Relaxed surfaces of Y3As4MgLi (P2/m)

Miller indices refer to the conventional cell with roughly a = 7.2 Å, b = 4.2 Å, c = 13.8 Å, beta = 100.0°. A slab's termination, or an adsorbate's site, needn't be the most stable one. Unless it was free, the lattice is the bulk crystal's, which may come from another functional.

A (001) slab (8 As, 2 Li, 2 Mg and 6 Y atoms), relaxed in r2SCAN+rVV10:
18
Lattice="4.1636 0 0 0 7.2138 0 0 0 27.187" pbc="T T F"
Li 2.082 6.055 7.73
Mg 0 2.362 7.813
As 2.082 3.636 8.535
As 0 7.187 8.596
Y 2.082 1.172 10.282
Y 0 4.838 10.257
As 0 2.412 11.927
As 2.082 6.003 11.937
Y 0 0 13.594
Y 2.082 3.607 13.594
As 2.082 1.211 15.25
As 0 4.801 15.26
Y 0 2.376 16.93
Y 2.082 6.042 16.905
As 0 0.027 18.591
As 2.082 3.578 18.652
Mg 0 4.852 19.374
Li 2.082 1.159 19.457

A (113) slab (32 As, 8 Li, 8 Mg and 24 Y atoms), relaxed in r2SCAN+rVV10:
72
Lattice="8.3291 0 0 -4.1236 18.1427 0 0 0 24.6423" pbc="T T F"
As 0.05 14.643 7.535
As 4.197 14.661 7.522
Li 2.136 13.228 7.752
Mg -2.051 13.264 7.795
Y -2.037 16.597 7.974
Y 2.12 16.561 7.968
As -0.004 0.441 8.121
As 4.171 0.446 8.121
Y 2.076 2.371 8.547
Li -2.024 9.783 8.506
Y 6.254 2.367 8.553
As 0.002 4.38 8.619
As 4.165 4.373 8.598
Mg 2.037 9.768 8.634
As -0.023 8.336 8.699
As 4.185 8.417 8.75
Y 2.103 6.322 8.887
Y 6.226 6.321 8.876
As -2.031 12.016 10.101
As 2.117 11.974 10.087
Y 0.055 14.088 10.39
Y 4.19 14.097 10.384
Li -0.021 10.549 10.491
Mg 4.256 10.468 10.47
As -2.04 16.12 10.764
As 2.122 16.118 10.761
Y 0.002 0.01 11.028
Y 4.163 0.011 11.033
Mg -0.02 7.639 11.232
Li 4.191 7.583 11.263
As 2.082 2.043 11.358
As 6.249 2.041 11.364
Y 4.16 4.063 11.549
Y 0.006 4.071 11.568
As 2.092 6.118 11.716
As 6.232 6.114 11.694
As 0.032 9.641 12.926
As 4.221 9.645 12.949
Y -2.035 11.696 13.093
Y 2.118 11.688 13.074
As 0.042 13.716 13.285
As 4.204 13.718 13.278
Mg 2.144 8.12 13.411
Li 6.263 8.176 13.379
Y -2.039 15.747 13.609
Y 2.122 15.749 13.614
As 0.04 17.782 13.878
As 4.208 17.783 13.881
Li 2.145 5.21 14.151
Mg 6.197 5.291 14.173
Y 2.069 1.671 14.253
Y 6.264 1.662 14.258
As 4.155 3.743 14.541
As 0.007 3.785 14.555
Y 0.021 9.437 15.756
Y 4.227 9.438 15.766
As 6.268 7.342 15.892
As 2.147 7.423 15.944
Mg 0.087 5.991 16.009
As -2.041 11.386 16.044
As 2.123 11.379 16.023
Li 4.149 5.975 16.136
Y 0.048 13.388 16.095
Y 4.199 13.392 16.089
As -2.046 15.313 16.521
As 2.129 15.317 16.522
Y 0.038 17.305 16.669
Y 4.21 17.34 16.675
Mg 4.175 2.495 16.847
Li -0.011 2.53 16.891
As 2.074 1.116 17.107
As 6.257 1.097 17.121

A (10-2) slab (16 As, 4 Li, 4 Mg and 12 Y atoms), relaxed in r2SCAN+rVV10 with the first 18 atoms held:
36
Lattice="4.1636 0 0 0 18.1954 0 0 0 24.6274" pbc="T T F"
As 2.082 7.304 10.353
Mg 0 5.793 10.596
Y 0 9.337 10.556
As 2.082 11.37 10.764
Y 0 13.408 10.967
As 2.082 15.447 11.17
Mg 0 2.829 11.338
Y 0 17.48 11.378
As 2.082 1.318 11.581
As 0 4.864 13.047
Y 2.082 6.922 13.262
Li 2.082 3.393 13.391
As 0 8.972 13.463
Y 2.082 11.015 13.665
Li 2.082 0.442 13.94
As 0 13.058 13.867
Y 2.082 15.108 14.068
As 0 17.166 14.284
As 0 9.857 7.738
Li 2.082 8.47 7.96
Y 2.082 11.741 7.967
As 0 13.838 8.069
Y 2.082 15.778 8.375
As 0 17.849 8.471
Li 2.082 5.087 8.592
Y 2.082 1.644 8.782
As 0 3.716 8.863
Mg 0 1.192 15.751
Y 0 4.674 15.842
As 2.082 2.594 15.915
As 2.082 6.63 16.209
Y 0 8.665 16.237
As 2.082 10.652 16.618
Y 0 12.625 16.64
Mg 0 16.016 16.643
As 2.082 14.644 17.063

A (10-3) slab (24 As, 6 Li, 6 Mg and 18 Y atoms), relaxed in r2SCAN+rVV10 with the first 23 atoms held:
54
Lattice="4.1636 0 0 0 23.6075 0 0 0 29.8105" pbc="T T F"
As 2.082 0.123 11.918
As 0 10.815 12.495
Y 0 2.056 12.581
As 2.082 3.988 13.248
Y 2.082 12.766 13.16
As 0 14.72 13.84
Li 2.082 16.23 13.842
Y 0 5.926 13.912
Li 2.082 19.229 13.981
As 0 20.739 13.983
As 2.082 7.864 14.575
Y 2.082 22.694 14.663
Y 0 9.796 15.242
As 0 1.037 15.328
As 2.082 11.728 15.905
Y 2.082 2.979 15.991
Mg 0 13.255 16.014
Mg 0 16.31 15.969
As 2.082 17.837 16.078
As 0 4.921 16.655
Y 0 19.77 16.74
Y 2.082 6.872 17.319
As 2.082 21.701 17.408
As 2.082 6.097 7.705
Mg 0 4.609 7.813
Y 0 7.938 8.574
As 2.082 9.884 9.063
Li 2.082 1.605 9.788
As 0 3.026 9.825
Y 0 11.721 9.858
As 2.082 13.714 10.36
Y 2.082 4.949 10.522
As 0 6.929 11.194
Y 0 15.526 11.155
As 2.082 17.577 11.553
Y 2.082 8.854 11.854
Mg 0 22.308 11.949
Mg 0 18.885 12.071
As 0 8.827 17.967
Li 2.082 10.195 17.979
Y 0 0.05 18.09
Li 2.082 13.517 18.109
As 0 14.877 18.177
As 2.082 1.976 18.674
Y 2.082 16.892 18.73
Y 0 3.883 19.478
As 0 18.74 19.489
Mg 0 7.324 20.015
Y 2.082 20.747 20.05
As 2.082 5.867 20.165
As 0 22.558 20.796
Y 2.082 0.979 21.352
As 0 2.73 22.066
Li 2.082 4.197 22.223
